Relaxed surfaces of SnTa3W13Sb (I4mm)

Miller indices refer to the conventional cell with roughly a = 3.2 Å, c = 61.4 Å. A slab's termination, or an adsorbate's site, needn't be the most stable one. Unless it was free, the lattice is the bulk crystal's, which may come from another functional.

A (001) slab (1 Sb, 1 Sn, 3 Ta and 13 W atoms), relaxed in r2SCAN with the first 12 atoms held:
18
Lattice="3.2006 0 0 0 3.2006 0 0 0 42.3171" pbc="T T F"
W 1.6 1.6 12.477
W 0 0 14.059
W 1.6 1.6 15.614
W 0 0 17.211
W 1.6 1.6 18.756
Ta 0 0 20.402
W 1.6 1.6 22.042
W 0 0 23.595
W 1.6 1.6 25.179
W 0 0 26.748
W 1.6 1.6 28.321
W 0 0 29.886
Sn 0 0 7.261
Ta 1.6 1.6 9.344
W 0 0 10.923
W 1.6 1.6 31.454
Ta 0 0 33.026
Sb 1.6 1.6 35.014

A (110) slab (5 Sb, 5 Sn, 15 Ta and 65 W atoms), relaxed in r2SCAN:
90
Lattice="4.5263 0 0 -2.2632 30.4178 0 0 0 23.9527" pbc="T T F"
Sb 2.263 26.259 6.215
Sn 0 0.932 6.371
Ta 0 25.23 7.331
Ta 0 12.938 7.425
Ta 2.263 2.108 7.451
W 0 3.639 7.503
W 2.263 11.276 7.518
W 2.263 14.576 7.509
W 2.263 23.723 7.473
W 2.263 5.117 7.61
W 0 6.695 7.574
W 2.263 8.203 7.583
W 0 9.777 7.559
W 0 16.091 7.564
W 2.263 17.647 7.551
W 0 19.182 7.589
W 2.263 20.717 7.566
W 0 22.272 7.599
Sb 0 27.314 9.344
Sn 2.263 0.01 9.465
Ta 2.263 25.538 9.543
Ta 0 1.872 9.572
W 2.263 3.515 9.737
W 0 8.198 9.745
W 2.263 9.784 9.728
W 0 11.321 9.707
Ta 2.263 12.929 9.691
W 0 14.535 9.707
W 2.263 16.075 9.72
W 0 17.648 9.736
W 2.263 19.207 9.749
W 0 23.916 9.695
W 0 5.066 9.754
W 2.263 6.65 9.759
W 0 20.775 9.763
W 2.263 22.338 9.759
Ta 2.263 1.836 11.976
W 0 3.435 11.976
W 2.263 5.014 11.976
W 0 6.616 11.976
W 2.263 8.185 11.976
W 0 9.776 11.976
W 2.263 11.315 11.976
Ta 0 12.929 11.976
W 2.263 14.539 11.976
W 0 16.082 11.976
W 2.263 17.662 11.976
W 0 19.232 11.976
W 2.263 20.823 11.976
W 0 22.411 11.976
W 2.263 24.001 11.976
Ta 0 25.619 11.976
Sb 2.263 27.321 11.976
Sn 2.263 30.406 11.976
W 2.263 3.515 14.215
W 0 5.066 14.199
W 2.263 6.65 14.194
W 0 8.198 14.208
W 2.263 9.784 14.224
W 0 11.321 14.245
W 0 14.535 14.245
W 2.263 16.075 14.232
W 0 17.648 14.216
W 2.263 19.207 14.203
W 0 20.775 14.189
W 2.263 22.338 14.194
Ta 2.263 12.929 14.262
W 0 23.916 14.258
Ta 0 1.872 14.38
Ta 2.263 25.538 14.409
Sn 2.263 0.01 14.488
Sb 0 27.314 14.609
W 2.263 5.117 16.343
W 0 3.639 16.449
W 0 6.695 16.379
W 2.263 8.203 16.37
W 0 9.777 16.394
W 2.263 11.276 16.435
W 2.263 14.576 16.444
W 0 16.091 16.389
W 2.263 17.647 16.401
W 0 19.182 16.364
W 2.263 20.717 16.387
W 0 22.272 16.354
Ta 2.263 2.108 16.502
Ta 0 12.938 16.527
W 2.263 23.723 16.48
Ta 0 25.23 16.622
Sn 0 0.932 17.582
Sb 2.263 26.259 17.738

A (114) slab (5 Sb, 5 Sn, 15 Ta and 65 W atoms), relaxed in r2SCAN with the first 38 atoms held:
90
Lattice="4.5263 0 0 2.2632 30.7527 0 0 0 27.8895" pbc="T T F"
Ta 2.263 12.442 11.595
W 4.526 14.063 11.836
Sn 2.263 30.05 11.927
W 2.263 15.6 12.065
Ta 2.263 1.159 12.204
W 4.526 17.167 12.298
W 4.526 2.728 12.438
W 2.263 18.719 12.529
W 2.263 4.27 12.667
W 4.526 20.275 12.76
W 4.526 5.835 12.9
W 2.263 21.822 12.991
W 2.263 7.373 13.129
W 4.526 23.374 13.222
W 4.526 8.952 13.364
Ta 2.263 24.944 13.455
W 2.263 10.48 13.591
Sb 4.526 26.749 13.724
Ta 4.526 12.109 13.833
W 2.263 13.73 14.075
Sn 4.526 29.717 14.166
W 4.526 15.267 14.303
Ta 4.526 0.826 14.443
W 2.263 16.834 14.537
W 2.263 2.395 14.676
W 4.526 18.386 14.767
W 4.526 3.937 14.905
W 2.263 19.942 14.999
W 2.263 5.502 15.138
W 4.526 21.489 15.229
W 4.526 7.04 15.367
W 2.263 23.041 15.46
W 2.263 8.619 15.602
Ta 4.526 24.611 15.694
W 4.526 10.147 15.83
Sb 2.263 26.416 15.962
Ta 2.263 11.776 16.072
W 4.526 13.397 16.313
Sn 4.526 1.357 6.266
Ta 2.263 2.223 7.595
W 4.526 3.654 8.003
W 2.263 5.074 8.344
W 4.526 6.629 8.564
W 2.263 8.114 8.796
W 4.526 9.671 9.01
W 2.263 11.16 9.198
Sn 2.263 0.001 9.419
Ta 4.526 12.82 9.358
W 2.263 14.428 9.677
Ta 4.526 1.609 9.781
W 4.526 15.931 9.94
W 2.263 17.486 10.146
W 2.263 3.139 10.188
W 4.526 19.016 10.398
W 4.526 4.677 10.477
Sb 2.263 26.467 10.505
W 2.263 20.562 10.599
W 2.263 6.23 10.715
W 4.526 7.764 10.934
W 4.526 22.123 10.878
W 2.263 23.602 11.018
W 2.263 9.326 11.154
Ta 4.526 25.14 11.259
W 4.526 10.855 11.364
W 2.263 14.905 16.525
Ta 2.263 0.608 16.605
W 4.526 16.465 16.744
W 4.526 2.152 16.865
W 2.263 3.639 17.024
W 2.263 17.997 16.963
W 4.526 19.55 17.183
Sn 2.263 29.868 17.222
W 4.526 5.213 17.29
W 2.263 21.082 17.422
W 2.263 6.727 17.497
W 4.526 8.299 17.736
W 4.526 22.651 17.734
W 2.263 9.79 17.98
Ta 2.263 24.169 18.113
Ta 4.526 11.432 18.306
W 2.263 13.066 18.477
Sb 4.526 25.773 18.561
W 4.526 14.58 18.662
W 2.263 16.115 18.905
W 4.526 17.632 19.101
W 2.263 19.134 19.352
W 4.526 20.669 19.551
W 2.263 22.07 19.893
Ta 4.526 23.489 20.332
Sb 2.263 24.352 21.569

A (112) slab (5 Sb, 5 Sn, 15 Ta and 65 W atoms), relaxed in r2SCAN with the first 34 atoms held:
90
Lattice="4.5263 0 0 0 30.5019 0 0 0 25.962" pbc="T T F"
W 2.263 15.896 10.905
W 0 17.476 11.022
W 2.263 19.041 11.139
W 0 20.609 11.256
W 2.263 22.17 11.372
W 0 23.734 11.488
Ta 2.263 25.317 11.606
Sb 0 27.137 11.741
Sn 0 30.13 11.964
Ta 2.263 1.504 12.103
W 0 3.086 12.221
W 2.263 4.641 12.337
W 0 6.219 12.454
W 2.263 7.769 12.57
W 0 9.362 12.688
W 2.263 10.902 12.803
Ta 0 12.544 12.925
W 2.263 14.179 13.047
W 0 15.729 13.162
W 2.263 17.308 13.279
W 0 18.873 13.396
W 2.263 20.441 13.512
W 0 22.002 13.629
W 2.263 23.566 13.745
Ta 0 25.149 13.863
Sb 2.263 26.969 13.998
Sn 2.263 29.962 14.221
Ta 0 1.336 14.36
W 2.263 2.919 14.478
W 0 4.473 14.594
W 2.263 6.051 14.711
W 0 7.601 14.827
W 2.263 9.194 14.945
W 0 10.734 15.06
Sn 0 1.209 6.22
Ta 2.263 2.182 7.48
W 0 3.653 7.753
W 2.263 5.103 7.973
W 0 6.677 8.072
W 2.263 8.179 8.194
W 0 9.75 8.294
W 2.263 11.251 8.371
Ta 0 12.921 8.406
Sb 2.263 26.55 8.475
W 2.263 14.556 8.605
W 0 16.072 8.762
W 2.263 17.637 8.854
W 0 19.181 8.992
W 2.263 20.737 9.078
W 0 22.309 9.24
W 2.263 23.792 9.273
Sn 2.263 0.052 9.416
Ta 0 25.347 9.39
Ta 0 1.731 9.69
W 2.263 3.313 9.963
W 0 4.875 10.122
W 2.263 6.445 10.246
W 0 7.994 10.35
W 2.263 9.573 10.455
W 0 11.116 10.553
Ta 2.263 12.733 10.659
W 0 14.349 10.79
Ta 2.263 12.355 15.191
W 0 13.974 15.295
W 2.263 15.517 15.401
W 0 17.093 15.507
W 2.263 18.646 15.615
W 0 20.211 15.721
W 2.263 21.762 15.844
W 0 23.351 16.028
Ta 2.263 24.933 16.289
Ta 2.263 1.269 16.534
W 0 2.826 16.682
W 2.263 4.324 16.728
Sb 0 26.62 16.684
W 0 5.916 16.876
W 2.263 7.442 16.974
W 0 9.025 17.097
W 2.263 10.525 17.236
Sn 0 30.359 17.3
Ta 0 12.189 17.442
W 2.263 13.834 17.485
W 0 15.354 17.549
W 2.263 16.906 17.686
W 0 18.436 17.771
W 2.263 19.958 17.913
W 0 21.506 17.994
W 2.263 22.938 18.223
Ta 0 24.401 18.525
Sb 2.263 25.382 19.67

A (116) slab (5 Sb, 5 Sn, 15 Ta and 65 W atoms), relaxed in r2SCAN with the first 52 atoms held:
90
Lattice="4.5263 0 0 0 31.1663 0 0 0 29.708" pbc="T T F"
W 2.263 8.998 11.785
Sn 0 30.145 11.868
W 2.263 20.334 11.997
W 0 10.506 12.122
Ta 2.263 0.815 12.278
W 0 21.861 12.338
Ta 2.263 12.112 12.48
W 0 2.363 12.623
W 2.263 23.393 12.679
W 0 13.712 12.838
W 2.263 3.885 12.963
Ta 0 24.942 13.025
W 2.263 15.229 13.176
W 0 5.429 13.307
Sb 2.263 26.723 13.423
W 0 16.775 13.521
W 2.263 6.946 13.646
W 2.263 18.306 13.863
W 0 8.505 13.994
Sn 2.263 29.652 14.076
W 0 19.841 14.206
W 2.263 10.013 14.331
Ta 0 0.322 14.486
W 2.263 21.368 14.546
Ta 0 11.619 14.689
W 2.263 1.87 14.832
W 0 22.9 14.888
W 2.263 13.219 15.046
W 0 3.392 15.172
Ta 2.263 24.449 15.234
W 0 14.736 15.385
W 2.263 4.936 15.516
Sb 0 26.23 15.632
W 2.263 16.282 15.73
W 0 6.453 15.855
W 0 17.813 16.072
W 2.263 8.012 16.203
Sn 0 29.159 16.285
W 2.263 19.348 16.414
W 0 9.519 16.539
Ta 2.263 30.995 16.695
W 0 20.875 16.755
Ta 2.263 11.126 16.898
W 0 1.377 17.041
W 2.263 22.407 17.097
W 0 12.726 17.255
W 2.263 2.899 17.38
Ta 0 23.956 17.443
W 2.263 14.243 17.594
W 0 4.443 17.725
Sb 2.263 25.737 17.84
W 0 15.789 17.939
Sn 0 1.443 6.351
Ta 2.263 2.205 7.744
W 0 3.598 8.258
W 2.263 4.989 8.7
W 0 6.517 9.032
W 2.263 7.982 9.359
Sn 2.263 31.044 9.422
W 0 9.524 9.686
Ta 0 1.446 9.89
W 2.263 10.998 9.997
Ta 0 12.64 10.281
W 2.263 2.936 10.404
W 2.263 14.235 10.716
W 0 4.444 10.802
W 0 15.719 11.087
W 2.263 5.968 11.153
W 2.263 17.279 11.403
W 0 7.477 11.475
W 0 18.784 11.754
W 2.263 5.963 17.964
W 2.263 17.283 18.242
W 0 7.511 18.303
W 0 18.811 18.569
W 2.263 8.997 18.654
W 2.263 20.316 18.915
Ta 0 10.618 19.096
W 0 21.861 19.337
W 2.263 12.246 19.388
W 0 13.742 19.687
Ta 2.263 23.334 19.83
W 2.263 15.257 20.053
W 0 16.764 20.355
Sb 0 24.894 20.391
W 2.263 18.244 20.704
W 0 19.759 21.011
W 2.263 21.131 21.454
Ta 0 22.506 22.002
Sb 2.263 23.272 23.303

A (105) slab (4 Sb, 4 Sn, 12 Ta and 52 W atoms), relaxed in r2SCAN with the first 27 atoms held:
72
Lattice="3.2006 0 0 -1.6003 31.4526 0 0 0 27.1484" pbc="T T F"
W 0 20.848 11.344
W 1.6 2.791 11.558
W 1.6 15.889 11.694
Sn 1.6 28.975 11.826
Ta 0 10.862 12.026
Ta 0 23.901 12.147
W 1.6 5.825 12.356
W 1.6 18.928 12.493
W 0 0.876 12.709
W 0 13.95 12.839
W 1.6 8.863 13.155
W 1.6 21.958 13.29
W 0 3.914 13.508
W 0 16.999 13.641
Ta 0 30.387 13.853
W 1.6 12.041 13.991
Sb 1.6 25.258 14.158
W 0 6.962 14.31
W 0 20.034 14.439
W 1.6 1.977 14.653
W 1.6 15.075 14.789
Sn 1.6 28.16 14.922
Ta 0 10.048 15.122
Ta 0 23.086 15.242
W 1.6 5.01 15.451
W 1.6 18.114 15.588
W 0 0.062 15.804
Sb 1.6 23.086 6.349
Ta 1.6 1.375 7.519
W 0 18.497 7.714
W 1.6 13.673 8
W 0 21.619 8.219
Sn 1.6 30.491 8.228
W 0 8.476 8.383
W 1.6 3.703 8.529
W 1.6 16.699 8.631
Ta 0 24.151 8.632
Ta 0 11.712 8.88
W 1.6 6.664 9.31
W 1.6 19.682 9.411
W 0 1.787 9.623
W 0 14.741 9.759
W 1.6 9.7 10.046
W 1.6 22.687 10.221
W 0 4.767 10.452
Sb 1.6 25.794 10.481
W 0 17.783 10.599
Ta 0 31.189 10.656
W 1.6 12.84 10.911
W 0 7.776 11.257
W 0 13.13 15.897
W 1.6 8.061 16.234
W 1.6 21.126 16.425
W 0 3.116 16.57
W 0 16.15 16.736
W 1.6 11.195 17.107
Ta 0 29.545 17.081
W 0 6.159 17.385
W 0 19.139 17.492
Sb 1.6 24.148 17.592
W 1.6 1.175 17.736
W 1.6 14.208 17.852
Ta 0 9.188 18.262
Sn 1.6 27.356 18.391
W 1.6 4.202 18.512
W 1.6 17.286 18.506
Ta 0 21.939 18.566
W 1.6 30.782 18.72
W 0 12.418 18.785
W 1.6 7.216 19.142
W 1.6 20.046 19.366
W 0 2.407 19.451

A (105) slab (6 Sb, 6 Sn, 18 Ta and 78 W atoms), relaxed in r2SCAN with the first 27 atoms held:
108
Lattice="3.2006 0 0 -1.6003 31.4526 0 0 0 33.339" pbc="T T F"
W 0 20.034 14.439
W 1.6 1.977 14.653
W 1.6 15.075 14.789
Sn 1.6 28.16 14.922
Ta 0 10.048 15.122
Ta 0 23.086 15.242
W 1.6 5.01 15.451
W 1.6 18.114 15.588
W 0 0.062 15.804
W 0 13.136 15.934
W 1.6 8.049 16.25
W 1.6 21.144 16.386
W 0 3.099 16.603
W 0 16.185 16.736
Ta 0 29.573 16.948
W 1.6 11.226 17.086
Sb 1.6 24.444 17.254
W 0 6.147 17.405
W 0 19.22 17.534
W 1.6 1.162 17.748
W 1.6 14.261 17.884
Sn 1.6 27.346 18.017
Ta 0 9.234 18.217
Ta 0 22.272 18.337
W 1.6 4.196 18.546
W 1.6 17.299 18.684
W 1.6 30.7 18.899
Sb 1.6 22.729 6.174
Ta 1.6 1.581 7.481
W 0 18.427 7.736
W 1.6 13.637 8.01
W 0 21.335 8.092
Sn 1.6 30.672 8.08
W 0 8.469 8.395
Ta 0 23.877 8.423
W 1.6 3.878 8.518
W 1.6 16.611 8.667
Ta 0 11.675 8.878
W 1.6 6.655 9.336
W 1.6 19.564 9.465
W 0 1.901 9.6
W 0 14.684 9.793
W 1.6 9.684 10.062
W 1.6 22.537 10.111
Sb 1.6 25.639 10.141
W 0 4.798 10.518
Ta 0 31.297 10.531
W 0 17.694 10.642
W 1.6 12.802 10.921
W 0 7.78 11.286
W 0 20.74 11.365
W 1.6 2.84 11.595
Sn 1.6 29.082 11.613
W 1.6 15.82 11.75
Ta 0 23.868 11.921
Ta 0 10.845 12.034
W 1.6 5.841 12.414
W 1.6 18.879 12.535
W 0 0.854 12.639
W 0 13.906 12.868
W 1.6 8.875 13.176
W 1.6 21.965 13.258
W 0 3.902 13.543
W 0 16.975 13.678
Ta 0 30.397 13.809
Sb 1.6 25.211 13.921
W 1.6 12.024 14.007
W 0 6.964 14.342
W 0 12.311 19
W 1.6 7.248 19.331
W 1.6 20.355 19.525
W 0 2.294 19.67
W 0 15.361 19.795
Ta 0 28.698 20.108
W 1.6 10.398 20.167
W 0 5.36 20.472
Sb 1.6 23.553 20.504
W 0 18.423 20.632
W 1.6 0.358 20.815
W 1.6 13.435 20.943
Ta 0 8.428 21.303
Sn 1.6 26.559 21.394
W 1.6 3.426 21.578
Ta 0 21.441 21.611
W 1.6 16.447 21.692
W 1.6 29.917 21.982
W 0 11.495 22.063
W 1.6 6.457 22.409
W 0 1.547 22.714
W 1.6 19.452 22.655
W 0 14.498 22.867
W 1.6 9.573 23.285
Ta 0 28.043 23.431
W 0 4.568 23.535
W 0 17.454 23.642
Sb 1.6 22.462 23.942
W 0 31.105 23.889
W 1.6 12.584 24.015
Ta 0 7.58 24.446
Sn 1.6 25.762 24.613
W 1.6 2.65 24.665
W 1.6 15.592 24.655
Ta 0 20.21 24.833
W 0 10.8 24.963
W 1.6 29.369 25.005
W 1.6 5.602 25.315
W 0 0.859 25.624
W 1.6 18.294 25.554

A (107) slab (4 Sb, 4 Sn, 12 Ta and 52 W atoms), relaxed in r2SCAN with the first 27 atoms held:
72
Lattice="3.2006 0 0 -1.6003 32.415 0 0 0 26.7794" pbc="T T F"
W 0 1.008 11.282
W 1.6 5.968 11.403
Ta 0 11.014 11.556
W 1.6 16.05 11.705
W 0 21.019 11.83
Sb 1.6 26.247 12.05
Ta 0 31.381 12.236
W 0 3.955 12.368
W 1.6 8.916 12.489
W 0 14.01 12.66
W 1.6 18.998 12.791
Ta 0 23.981 12.921
Sn 1.6 29.062 13.087
W 1.6 1.918 13.323
W 0 6.913 13.457
W 1.6 11.999 13.625
W 0 16.969 13.749
W 1.6 21.938 13.874
W 1.6 32.317 14.286
W 1.6 4.862 14.407
Ta 0 9.908 14.56
W 1.6 14.943 14.709
W 0 19.913 14.834
Sb 1.6 25.141 15.053
Ta 0 30.275 15.239
W 0 2.849 15.371
W 1.6 7.81 15.492
W 0 9.006 7.705
W 1.6 14.223 7.82
W 0 19.034 7.969
Sb 1.6 26.788 7.985
W 1.6 23.958 8.07
W 0 2.313 8.449
W 1.6 7.112 8.488
Ta 0 12.18 8.499
W 1.6 17.151 8.729
W 0 22.055 8.87
Ta 1.6 0.371 9.014
W 0 5.098 9.394
W 1.6 10.04 9.473
W 0 15.098 9.675
W 1.6 20.057 9.792
Ta 0 25.076 9.8
Sn 1.6 30.516 9.875
W 1.6 3.07 10.371
W 0 8.009 10.502
W 1.6 13.092 10.628
W 0 18.048 10.785
W 1.6 23.004 10.885
W 0 12.901 15.622
W 1.6 17.888 15.742
Ta 0 22.874 16.01
W 1.6 0.877 16.291
W 0 5.812 16.432
Sn 1.6 28.187 16.536
W 1.6 10.845 16.658
W 0 15.833 16.732
W 1.6 20.789 16.893
W 1.6 31.319 17.259
W 1.6 3.788 17.4
Ta 0 8.727 17.606
W 1.6 13.799 17.665
W 0 18.698 17.812
W 0 1.82 18.291
W 1.6 6.639 18.297
W 0 11.916 18.428
Sb 1.6 23.443 18.447
W 1.6 16.757 18.569
Ta 0 29.662 18.708
Ta 0 21.07 19.005
W 0 32.276 19.125
Sn 1.6 27.189 19.363

A (103) slab (4 Sb, 4 Sn, 12 Ta and 52 W atoms), relaxed in r2SCAN with the first 26 atoms held:
72
Lattice="3.2006 0 0 -1.6003 30.7943 0 0 0 27.3914" pbc="T T F"
W 1.6 16.728 11.458
W 0 8.607 11.797
W 1.6 19.831 11.948
Ta 1.6 0.575 12.149
Ta 0 11.76 12.294
W 1.6 22.927 12.437
W 1.6 3.682 12.64
W 0 14.914 12.792
Sb 1.6 26.297 12.969
W 1.6 6.781 13.129
W 0 18.028 13.284
Sn 1.6 29.261 13.437
W 1.6 9.884 13.618
W 0 21.128 13.773
W 0 1.893 13.977
W 1.6 13.13 14.131
Ta 0 24.245 14.265
W 0 4.995 14.467
W 1.6 16.229 14.62
W 0 8.108 14.958
W 1.6 19.332 15.11
Ta 1.6 0.076 15.311
Ta 0 11.261 15.456
W 1.6 22.428 15.598
W 1.6 3.183 15.801
W 0 14.415 15.954
Ta 0 24.473 7.536
W 0 21.901 7.57
W 0 3.255 7.718
W 1.6 14.185 7.987
W 0 5.91 8.326
W 1.6 17.227 8.488
Ta 1.6 1.427 8.663
W 1.6 20.259 8.825
W 0 9.138 8.85
Ta 0 12.328 9.053
Sb 1.6 26.363 9.068
W 1.6 23.307 9.275
W 1.6 4.284 9.585
W 0 15.403 9.639
Sn 1.6 30.172 9.945
W 1.6 7.342 9.954
W 0 18.492 10.116
W 1.6 10.431 10.42
W 0 21.572 10.643
W 0 2.411 10.769
W 1.6 13.618 10.982
Ta 0 24.776 11.049
W 0 5.517 11.386
W 1.6 6.286 16.215
W 0 17.517 16.407
Sb 1.6 25.652 16.391
W 1.6 9.407 16.758
W 0 20.571 16.898
Sn 1.6 28.976 16.948
W 0 1.446 17.12
W 1.6 12.593 17.352
W 0 4.53 17.651
Ta 0 23.597 17.719
W 1.6 15.702 17.784
W 0 7.621 18.039
W 1.6 18.753 18.24
W 1.6 21.741 18.619
Ta 0 10.695 18.685
Ta 1.6 0.026 18.785
W 1.6 2.674 18.834
W 0 13.937 18.908
W 1.6 5.912 19.237
W 0 17.081 19.375
W 1.6 8.761 19.749
Sn 1.6 28.57 19.984
Sb 1.6 24.053 20.175

A (101) slab (4 Sb, 4 Sn, 12 Ta and 52 W atoms), relaxed in r2SCAN with the first 26 atoms held:
72
Lattice="3.2006 0 0 -1.6003 30.4599 0 0 0 27.5197" pbc="T T F"
W 0 6.227 11.495
W 0 9.375 11.661
Ta 0 12.562 11.828
W 0 15.75 11.996
W 0 18.899 12.162
W 0 22.032 12.326
Ta 0 25.184 12.492
Ta 1.6 1.422 12.845
W 1.6 4.563 13.01
W 1.6 7.696 13.175
W 1.6 10.833 13.34
W 1.6 14.114 13.512
W 1.6 17.248 13.677
W 1.6 20.385 13.842
W 1.6 23.515 14.007
Sb 1.6 26.922 14.186
Sn 1.6 29.919 14.344
W 0 2.923 14.526
W 0 6.059 14.691
W 0 9.206 14.857
Ta 0 12.393 15.024
W 0 15.582 15.192
W 0 18.731 15.358
W 0 21.864 15.523
Ta 0 25.016 15.688
Ta 1.6 1.254 16.041
Sb 1.6 26.009 6.561
Sn 0 0.941 6.824
W 1.6 20.568 7.684
W 1.6 23.485 7.681
W 0 3.393 8.253
W 0 6.412 8.513
W 0 9.744 8.608
Ta 0 12.535 8.624
Ta 0 25.174 8.904
W 0 15.899 9.019
W 0 19.015 8.995
W 0 22.067 9.197
Ta 1.6 1.689 9.361
W 1.6 4.785 9.832
W 1.6 7.898 9.946
W 1.6 11.031 10.173
W 1.6 14.26 10.266
W 1.6 17.383 10.482
Sb 1.6 26.888 10.64
W 1.6 20.502 10.7
W 1.6 23.667 10.803
Sn 1.6 30.233 10.922
W 0 3.079 11.323
W 1.6 4.438 16.154
W 1.6 7.554 16.296
W 1.6 10.687 16.533
W 1.6 13.934 16.692
W 1.6 17.102 16.825
W 1.6 20.183 17.014
W 1.6 23.243 17.212
W 0 2.892 17.695
W 0 5.949 17.811
W 0 9.05 18.035
Sb 1.6 26.152 17.975
Sn 1.6 30.315 18.183
Ta 0 12.241 18.315
W 0 15.453 18.28
W 0 18.571 18.518
W 0 21.473 18.726
Ta 0 24.001 19.148
W 1.6 4.441 19.397
W 1.6 7.252 19.358
Ta 1.6 1.905 19.565
W 1.6 10.362 19.551
W 1.6 14.167 19.811
W 1.6 16.852 19.857
